Relaxed structures from a DFT study of Pd on Cu's site at the 1/2⟨110⟩ 60° dislocation in Cu (Fm-3m)

They can include metastable forms and reference structures, such as a clean host or a free molecule. Learned potentials proposed many of the starting structures, and made any amorphous part.

The defect in the dipole's cell (Cu629Pd), relaxed in PBEsol with the first 423 atoms held:
630
Lattice="38.3183 0 -0.6299 1.134 24.7042 0.6525 0 0 7.559" pbc="T T T"
Cu 37.302 9.267 -0.253
Cu 34.447 11.239 -0.177
Cu 25.798 4.902 -0.086
Cu 21.376 4.965 -0.121
Cu 16.905 5.121 -0.135
Cu 22.924 6.986 -0.073
Cu 27.272 6.958 -0.053
Cu 31.613 7.018 -0.056
Cu 18.603 7.118 -0.092
Cu 35.933 7.139 -0.117
Cu 33.022 9.123 -0.106
Cu 36.321 1.027 0.007
Cu 33.232 2.956 -0.027
Cu 37.722 3.107 0.033
Cu 30.205 4.933 -0.049
Cu 34.618 5.036 -0.019
Cu 24.434 9.028 -0.037
Cu 28.729 9.04 -0.048
Cu 20.152 9.137 -0.045
Cu 1.882 7.311 0.271
Cu 36.044 23.65 0.636
Cu 2.519 1.179 0.718
Cu 0.779 5.183 0.729
Cu 37.773 19.651 0.664
Cu 39.147 21.733 0.676
Cu 3.948 3.23 0.837
Cu 36.519 17.538 0.844
Cu 7.054 1.239 0.867
Cu 38.01 13.446 0.908
Cu 16.083 1.089 0.986
Cu 11.574 1.232 0.953
Cu 8.514 3.272 1.002
Cu 5.376 5.264 1.049
Cu 36.582 11.314 0.997
Cu 17.604 3.058 1.067
Cu 13.071 3.241 1.051
Cu 19.151 5.034 1.129
Cu 14.624 5.216 1.125
Cu 9.965 5.306 1.124
Cu 38.073 7.225 1.056
Cu 35.164 9.186 1.094
Cu 34.068 0.947 1.237
Cu 23.59 4.921 1.154
Cu 28.002 4.907 1.194
Cu 32.408 4.977 1.225
Cu 20.756 7.04 1.176
Cu 25.098 6.959 1.198
Cu 29.444 6.98 1.209
Cu 33.777 7.071 1.185
Cu 16.478 7.215 1.163
Cu 8.213 7.37 1.197
Cu 12.332 7.409 1.169
Cu 26.582 9.021 1.222
Cu 22.288 9.067 1.22
Cu 30.876 9.075 1.191
Cu 18.027 9.23 1.212
Cu 13.807 9.441 1.219
Cu 9.595 9.493 1.25
Cu 32.311 11.181 1.15
Cu 35.471 3.026 1.258
Cu 36.843 5.107 1.274
Cu 5.38 9.435 1.33
Cu 19.519 11.247 1.256
Cu 6.79 11.538 1.327
Cu 15.279 11.455 1.26
Cu 11.032 11.574 1.276
Cu 16.753 13.47 1.3
Cu 8.23 13.638 1.325
Cu 12.496 13.624 1.302
Cu 9.696 15.72 1.333
Cu 13.987 15.659 1.337
Cu 6.839 17.767 1.347
Cu 3.883 19.775 1.335
Cu 2.234 23.81 1.326
Cu 4.005 7.338 1.35
Cu 2.533 11.462 1.442
Cu 3.964 13.57 1.393
Cu 1.111 15.571 1.445
Cu 5.401 15.675 1.358
Cu 2.503 17.683 1.365
Cu 15.524 17.684 1.382
Cu 11.186 17.778 1.36
Cu 8.288 19.837 1.367
Cu 12.703 19.811 1.406
Cu 5.296 21.849 1.355
Cu 9.753 21.882 1.421
Cu 6.732 23.905 1.412
Cu 1.119 9.351 1.524
Cu 14.21 21.822 1.469
Cu 15.713 23.815 1.548
Cu 11.227 23.913 1.505
Cu 0.26 1.11 1.93
Cu 36.899 21.653 1.904
Cu 38.3 23.733 1.927
Cu 1.669 3.186 1.986
Cu 38.663 17.619 2.031
Cu 4.785 1.219 2.052
Cu 9.318 1.248 2.18
Cu 13.827 1.177 2.232
Cu 6.231 3.251 2.2
Cu 3.078 5.236 2.17
Cu 38.716 11.397 2.162
Cu 37.29 15.494 2.156
Cu 15.343 3.156 2.32
Cu 10.794 3.279 2.294
Cu 37.302 9.267 2.267
Cu 34.447 11.239 2.343
Cu 35.876 13.363 2.262
Cu 25.798 4.902 2.434
Cu 21.376 4.965 2.399
Cu 16.905 5.121 2.384
Cu 7.662 5.286 2.365
Cu 12.299 5.29 2.387
Cu 22.924 6.986 2.447
Cu 18.603 7.118 2.427
Cu 35.933 7.139 2.403
Cu 14.389 7.326 2.424
Cu 10.282 7.41 2.438
Cu 33.022 9.123 2.414
Cu 36.321 1.027 2.526
Cu 33.232 2.956 2.492
Cu 30.205 4.933 2.47
Cu 34.618 5.036 2.501
Cu 27.272 6.958 2.466
Cu 31.613 7.018 2.463
Cu 6.117 7.343 2.503
Cu 24.434 9.028 2.483
Cu 28.729 9.04 2.472
Cu 20.152 9.137 2.475
Cu 15.915 9.339 2.473
Cu 7.49 9.461 2.54
Cu 11.7 9.499 2.49
Cu 17.398 11.351 2.517
Cu 13.156 11.537 2.525
Cu 37.722 3.107 2.552
Cu 4.665 11.505 2.634
Cu 8.911 11.566 2.556
Cu 6.098 13.609 2.611
Cu 10.362 13.648 2.569
Cu 14.627 13.561 2.56
Cu 16.121 15.583 2.602
Cu 7.548 15.706 2.6
Cu 11.843 15.705 2.593
Cu 4.669 17.732 2.61
Cu 13.359 17.744 2.632
Cu 9.011 17.784 2.611
Cu 1.675 19.72 2.579
Cu 6.086 19.815 2.609
Cu 10.493 19.836 2.647
Cu 3.066 21.799 2.589
Cu 7.524 21.876 2.647
Cu 4.482 23.87 2.623
Cu 3.256 9.406 2.669
Cu 1.828 13.517 2.715
Cu 3.254 15.63 2.651
Cu 14.919 19.76 2.68
Cu 16.449 21.751 2.742
Cu 11.98 21.866 2.709
Cu 8.982 23.918 2.724
Cu 1.882 7.311 2.79
Cu 13.468 23.881 2.791
Cu 2.519 1.179 3.238
Cu 0.779 5.183 3.249
Cu 37.773 19.651 3.183
Cu 39.147 21.733 3.195
Cu 36.044 23.65 3.156
Cu 7.054 1.239 3.387
Cu 3.948 3.23 3.357
Cu 38.01 13.446 3.427
Cu 36.519 17.538 3.364
Cu 16.083 1.089 3.505
Cu 11.574 1.232 3.472
Cu 8.514 3.272 3.521
Cu 36.582 11.314 3.517
Cu 17.604 3.058 3.587
Cu 13.071 3.241 3.571
Cu 19.151 5.034 3.649
Cu 14.624 5.216 3.644
Cu 5.376 5.264 3.569
Cu 9.965 5.306 3.644
Cu 38.073 7.225 3.576
Cu 35.164 9.186 3.614
Cu 23.59 4.921 3.674
Cu 28.002 4.907 3.713
Cu 32.408 4.977 3.744
Cu 20.756 7.04 3.696
Cu 25.098 6.959 3.718
Cu 29.444 6.98 3.729
Cu 33.777 7.071 3.705
Cu 16.478 7.215 3.683
Cu 8.213 7.37 3.717
Cu 12.332 7.409 3.689
Cu 26.582 9.021 3.741
Cu 22.288 9.067 3.739
Cu 30.876 9.075 3.711
Cu 18.027 9.23 3.732
Cu 13.807 9.441 3.739
Cu 32.311 11.181 3.669
Cu 34.068 0.947 3.757
Cu 35.471 3.026 3.777
Cu 36.843 5.107 3.793
Cu 5.38 9.435 3.849
Cu 9.595 9.493 3.769
Cu 19.519 11.247 3.776
Cu 6.79 11.538 3.847
Cu 15.279 11.455 3.779
Cu 11.032 11.574 3.796
Cu 16.753 13.47 3.819
Cu 8.23 13.638 3.844
Cu 12.496 13.624 3.822
Cu 2.234 23.81 3.846
Cu 4.005 7.338 3.87
Cu 3.964 13.57 3.913
Cu 5.401 15.675 3.878
Cu 9.696 15.72 3.853
Cu 13.987 15.659 3.857
Cu 2.503 17.683 3.885
Cu 15.524 17.684 3.902
Cu 6.839 17.767 3.866
Cu 11.186 17.778 3.88
Cu 3.883 19.775 3.854
Cu 8.288 19.837 3.887
Cu 12.703 19.811 3.925
Cu 5.296 21.849 3.875
Cu 9.753 21.882 3.941
Cu 6.732 23.905 3.932
Cu 1.119 9.351 4.043
Cu 2.533 11.462 3.961
Cu 1.111 15.571 3.965
Cu 14.21 21.822 3.989
Cu 11.227 23.913 4.024
Cu 15.713 23.815 4.068
Cu 0.26 1.11 4.449
Cu 36.899 21.653 4.424
Cu 38.3 23.733 4.447
Cu 1.669 3.186 4.505
Cu 38.663 17.619 4.55
Cu 4.785 1.219 4.571
Cu 9.318 1.248 4.7
Cu 6.231 3.251 4.719
Cu 3.078 5.236 4.69
Cu 38.716 11.397 4.681
Cu 37.29 15.494 4.676
Cu 13.827 1.177 4.751
Cu 15.343 3.156 4.84
Cu 10.794 3.279 4.814
Cu 37.302 9.267 4.786
Cu 35.876 13.363 4.781
Cu 21.376 4.965 4.919
Cu 16.905 5.121 4.904
Cu 7.662 5.286 4.885
Cu 12.299 5.29 4.907
Cu 18.603 7.118 4.947
Cu 35.933 7.139 4.922
Cu 14.389 7.326 4.943
Cu 33.022 9.123 4.934
Cu 34.447 11.239 4.862
Cu 36.321 1.027 5.046
Cu 33.232 2.956 5.012
Cu 25.798 4.902 4.953
Cu 30.205 4.933 4.99
Cu 34.618 5.036 5.02
Cu 22.924 6.986 4.966
Cu 27.272 6.958 4.986
Cu 31.613 7.018 4.983
Cu 6.117 7.343 5.022
Cu 10.282 7.41 4.958
Cu 24.434 9.028 5.003
Cu 28.729 9.04 4.992
Cu 20.152 9.137 4.994
Cu 15.915 9.339 4.992
Cu 11.7 9.499 5.01
Cu 17.398 11.351 5.037
Cu 13.156 11.537 5.045
Cu 37.722 3.107 5.072
Cu 7.49 9.461 5.06
Cu 8.911 11.566 5.076
Cu 6.098 13.609 5.131
Cu 10.362 13.648 5.089
Cu 14.627 13.561 5.08
Cu 16.121 15.583 5.122
Cu 7.548 15.706 5.12
Cu 11.843 15.705 5.113
Cu 4.669 17.732 5.129
Cu 9.011 17.784 5.13
Cu 1.675 19.72 5.099
Cu 6.086 19.815 5.129
Cu 3.066 21.799 5.109
Cu 4.482 23.87 5.142
Cu 3.256 9.406 5.188
Cu 4.665 11.505 5.153
Cu 1.828 13.517 5.234
Cu 3.254 15.63 5.17
Cu 13.359 17.744 5.151
Cu 10.493 19.836 5.167
Cu 14.919 19.76 5.199
Cu 7.524 21.876 5.167
Cu 11.98 21.866 5.229
Cu 8.982 23.918 5.244
Cu 1.882 7.311 5.31
Cu 16.449 21.751 5.262
Cu 13.468 23.881 5.311
Cu 37.773 19.651 5.703
Cu 39.147 21.733 5.715
Cu 36.044 23.65 5.675
Cu 2.519 1.179 5.758
Cu 0.779 5.183 5.768
Cu 7.054 1.239 5.907
Cu 3.948 3.23 5.877
Cu 38.01 13.446 5.947
Cu 36.519 17.538 5.883
Cu 16.083 1.089 6.025
Cu 11.574 1.232 5.992
Cu 8.514 3.272 6.041
Cu 36.582 11.314 6.036
Cu 17.604 3.058 6.107
Cu 13.071 3.241 6.09
Cu 5.376 5.264 6.088
Cu 38.073 7.225 6.096
Cu 35.164 9.186 6.133
Cu 23.59 4.921 6.194
Cu 28.002 4.907 6.233
Cu 19.151 5.034 6.168
Cu 14.624 5.216 6.164
Cu 9.965 5.306 6.164
Cu 20.756 7.04 6.215
Cu 25.098 6.959 6.237
Cu 29.444 6.98 6.249
Cu 33.777 7.071 6.224
Cu 16.478 7.215 6.202
Cu 8.213 7.37 6.236
Cu 12.332 7.409 6.209
Cu 30.876 9.075 6.231
Cu 32.311 11.181 6.189
Cu 34.068 0.947 6.277
Cu 35.471 3.026 6.297
Cu 32.408 4.977 6.264
Cu 36.843 5.107 6.313
Cu 26.582 9.021 6.261
Cu 22.288 9.067 6.259
Cu 18.027 9.23 6.251
Cu 13.807 9.441 6.258
Cu 9.595 9.493 6.289
Cu 19.519 11.247 6.296
Cu 15.279 11.455 6.299
Cu 11.032 11.574 6.316
Cu 16.753 13.47 6.339
Cu 12.496 13.624 6.342
Cu 4.005 7.338 6.389
Cu 5.38 9.435 6.369
Cu 6.79 11.538 6.367
Cu 3.964 13.57 6.433
Cu 8.23 13.638 6.364
Cu 5.401 15.675 6.397
Cu 9.696 15.72 6.373
Cu 13.987 15.659 6.377
Cu 2.503 17.683 6.404
Cu 15.524 17.684 6.422
Cu 6.839 17.767 6.386
Cu 11.186 17.778 6.4
Cu 3.883 19.775 6.374
Cu 8.288 19.837 6.406
Cu 12.703 19.811 6.445
Cu 5.296 21.849 6.395
Cu 2.234 23.81 6.365
Cu 2.533 11.462 6.481
Cu 1.111 15.571 6.484
Cu 14.21 21.822 6.509
Cu 9.753 21.882 6.461
Cu 6.732 23.905 6.452
Cu 11.227 23.913 6.544
Cu 1.119 9.351 6.563
Cu 15.713 23.815 6.588
Cu 36.899 21.653 6.944
Cu 0.26 1.11 6.969
Cu 1.669 3.186 7.025
Cu 38.3 23.733 6.966
Cu 4.785 1.219 7.091
Cu 38.663 17.619 7.07
Cu 9.318 1.248 7.22
Cu 6.231 3.251 7.239
Cu 3.078 5.236 7.209
Cu 38.716 11.397 7.201
Cu 37.29 15.494 7.196
Cu 13.827 1.177 7.271
Cu 10.794 3.279 7.334
Cu 35.876 13.363 7.301
Cu 15.343 3.156 7.359
Cu 7.662 5.286 7.405
Cu 12.299 5.29 7.426
Cu 6.117 7.343 7.542
Cu 14.389 7.326 7.463
Cu 10.282 7.41 7.478
Cu 15.915 9.339 7.512
Cu 11.7 9.499 7.53
Cu 7.49 9.461 7.58
Cu 17.398 11.351 7.556
Cu 13.156 11.537 7.565
Cu 8.911 11.566 7.595
Cu 10.362 13.648 7.61
Cu 14.627 13.561 7.599
Cu 16.121 15.583 7.641
Cu 7.548 15.706 7.64
Cu 11.843 15.705 7.633
Cu 4.669 17.732 7.649
Cu 1.675 19.72 7.619
Cu 6.086 19.815 7.648
Cu 3.066 21.799 7.628
Cu 3.256 9.406 7.708
Cu 4.665 11.505 7.673
Cu 6.098 13.609 7.651
Cu 3.254 15.63 7.69
Cu 13.359 17.744 7.671
Cu 9.011 17.784 7.651
Cu 10.493 19.836 7.686
Cu 14.919 19.76 7.72
Cu 7.524 21.876 7.688
Cu 11.98 21.866 7.75
Cu 4.482 23.87 7.662
Cu 1.828 13.517 7.754
Cu 16.449 21.751 7.781
Cu 8.982 23.918 7.763
Cu 13.468 23.881 7.83
Cu 18.336 0.995 -0.263
Cu 27.319 0.824 -0.155
Cu 22.829 0.854 -0.232
Cu 19.85 2.973 -0.185
Cu 31.819 0.884 -0.056
Cu 24.317 2.869 -0.147
Cu 28.772 2.869 -0.082
Cu 30.178 11.137 -0.063
Cu 31.61 13.244 -0.091
Cu 25.912 11.085 -0.016
Cu 21.644 11.162 -0.005
Cu 23.114 13.189 0.029
Cu 27.365 13.162 -0.005
Cu 28.785 15.278 0.008
Cu 30.161 17.399 0.034
Cu 24.57 15.222 0.063
Cu 20.359 15.382 0.083
Cu 25.999 17.258 0.129
Cu 21.888 17.4 0.13
Cu 23.949 19.452 0.181
Cu 28.666 19.462 0.204
Cu 25.487 21.479 0.281
Cu 22.467 23.555 0.325
Cu 33.241 19.517 0.436
Cu 30.08 21.498 0.382
Cu 26.982 23.495 0.388
Cu 31.522 23.531 0.527
Cu 34.637 21.573 0.591
Cu 20.584 0.913 1.007
Cu 35.157 15.408 1.004
Cu 25.072 0.822 1.061
Cu 22.086 2.91 1.089
Cu 26.544 2.856 1.144
Cu 33.743 13.292 1.094
Cu 29.566 0.839 1.158
Cu 30.999 2.9 1.208
Cu 28.046 11.101 1.226
Cu 29.485 13.206 1.221
Cu 30.896 15.31 1.211
Cu 32.27 17.405 1.169
Cu 23.776 11.105 1.253
Cu 25.24 13.151 1.277
Cu 20.992 13.267 1.296
Cu 26.684 15.218 1.305
Cu 22.465 15.286 1.335
Cu 18.246 15.487 1.345
Cu 28.065 17.375 1.349
Cu 23.944 17.325 1.384
Cu 19.799 17.503 1.394
Cu 21.658 19.511 1.433
Cu 17.142 19.686 1.43
Cu 26.313 19.418 1.463
Cu 30.933 19.483 1.531
Cu 23.212 21.497 1.509
Cu 18.692 21.662 1.491
Cu 27.777 21.46 1.565
Cu 24.719 23.507 1.608
Cu 20.213 23.635 1.572
Cu 29.243 23.499 1.707
Cu 32.358 21.517 1.752
Cu 35.529 19.576 1.856
Cu 33.784 23.576 1.853
Cu 34.393 17.447 2.242
Cu 22.827 0.858 2.285
Cu 18.336 0.995 2.256
Cu 19.851 2.973 2.335
Cu 27.316 0.818 2.364
Cu 24.317 2.87 2.372
Cu 28.771 2.867 2.437
Cu 31.611 13.243 2.428
Cu 33.022 15.344 2.382
Cu 31.816 0.881 2.463
Cu 25.912 11.084 2.504
Cu 30.178 11.138 2.456
Cu 21.645 11.163 2.515
Cu 23.115 13.192 2.548
Cu 27.366 13.161 2.515
Cu 28.785 15.282 2.525
Cu 18.874 13.366 2.559
Cu 24.572 15.229 2.582
Cu 20.358 15.382 2.603
Cu 25.996 17.299 2.63
Cu 30.16 17.4 2.553
Cu 21.886 17.4 2.651
Cu 17.675 17.6 2.65
Cu 23.974 19.445 2.689
Cu 28.638 19.455 2.718
Cu 19.386 19.599 2.693
Cu 25.491 21.456 2.786
Cu 20.945 21.571 2.758
Cu 22.463 23.559 2.844
Cu 17.961 23.728 2.822
Cu 30.064 21.488 2.901
Cu 26.977 23.483 2.907
Cu 33.238 19.515 2.954
Cu 31.514 23.525 3.046
Cu 34.638 21.572 3.11
Cu 20.585 0.913 3.529
Cu 35.157 15.408 3.524
Cu 25.071 0.825 3.577
Cu 22.087 2.909 3.609
Cu 33.742 13.292 3.614
Cu 29.565 0.838 3.677
Cu 26.544 2.857 3.663
Cu 31 2.9 3.727
Cu 28.046 11.1 3.747
Cu 29.485 13.206 3.739
Cu 30.897 15.309 3.73
Cu 32.272 17.403 3.686
Cu 23.776 11.105 3.772
Cu 25.24 13.153 3.795
Cu 20.993 13.267 3.816
Cu 26.683 15.224 3.818
Cu 22.465 15.286 3.855
Cu 18.246 15.487 3.865
Cu 23.944 17.326 3.905
Cu 28.067 17.37 3.867
Cu 19.799 17.503 3.913
Cu 26.314 19.412 3.917
Cu 17.142 19.686 3.949
Cu 21.66 19.511 3.952
Cu 30.939 19.481 4.05
Cu 23.211 21.5 4.022
Cu 18.692 21.662 4.012
Cu 27.772 21.453 4.091
Cu 24.715 23.517 4.121
Cu 20.213 23.635 4.093
Cu 29.24 23.496 4.228
Cu 32.361 21.517 4.269
Cu 35.529 19.576 4.374
Cu 33.784 23.576 4.371
Cu 22.828 0.856 4.807
Cu 18.336 0.995 4.776
Cu 34.393 17.447 4.762
Cu 27.317 0.824 4.883
Cu 24.317 2.87 4.892
Cu 19.85 2.973 4.855
Cu 31.61 13.243 4.948
Cu 33.022 15.344 4.902
Cu 31.819 0.883 4.983
Cu 28.772 2.869 4.957
Cu 25.911 11.085 5.023
Cu 30.178 11.138 4.976
Cu 21.644 11.162 5.035
Cu 27.365 13.163 5.034
Cu 28.785 15.278 5.045
Cu 23.114 13.189 5.068
Cu 18.873 13.366 5.079
Cu 24.571 15.224 5.101
Cu 20.359 15.382 5.123
Cu 26 17.268 5.132
Cu 30.164 17.394 5.071
Cu 21.889 17.401 5.172
Cu 17.676 17.6 5.17
Cu 23.951 19.453 5.2
Cu 28.674 19.453 5.232
Cu 19.384 19.599 5.213
Cu 25.476 21.496 5.285
Cu 20.949 21.57 5.277
Cu 17.961 23.728 5.341
Cu 30.082 21.494 5.418
Cu 26.979 23.496 5.424
Cu 22.467 23.556 5.365
Cu 33.243 19.516 5.475
Cu 34.638 21.573 5.629
Cu 31.522 23.53 5.564
Cu 20.585 0.912 6.048
Cu 35.157 15.408 6.043
Cu 25.072 0.826 6.099
Cu 22.087 2.908 6.129
Cu 33.742 13.292 6.134
Cu 29.572 0.845 6.197
Cu 26.544 2.858 6.182
Cu 31.002 2.903 6.247
Cu 32.272 17.404 6.207
Cu 23.776 11.104 6.292
Cu 28.046 11.1 6.266
Cu 25.24 13.152 6.315
Cu 29.485 13.205 6.26
Cu 20.993 13.268 6.335
Cu 26.683 15.221 6.34
Cu 30.896 15.31 6.25
Cu 22.468 15.29 6.375
Cu 18.246 15.487 6.384
Cu 23.955 17.336 6.424
Cu 28.07 17.356 6.387
Cu 19.8 17.503 6.433
Pd 26.322 19.424 6.469
Cu 21.656 19.512 6.472
Cu 17.141 19.686 6.469
Cu 23.217 21.498 6.546
Cu 18.693 21.663 6.531
Cu 30.946 19.483 6.572
Cu 27.818 21.503 6.609
Cu 24.719 23.512 6.647
Cu 20.213 23.635 6.612
Cu 29.258 23.514 6.747
Cu 32.363 21.519 6.79
Cu 35.529 19.577 6.895
Cu 33.786 23.578 6.892
Cu 34.393 17.448 7.282
Cu 33.022 15.345 7.422
Cu 18.873 13.366 7.598
Cu 17.676 17.6 7.69
Cu 19.383 19.599 7.732
Cu 20.949 21.57 7.797
Cu 17.961 23.728 7.861
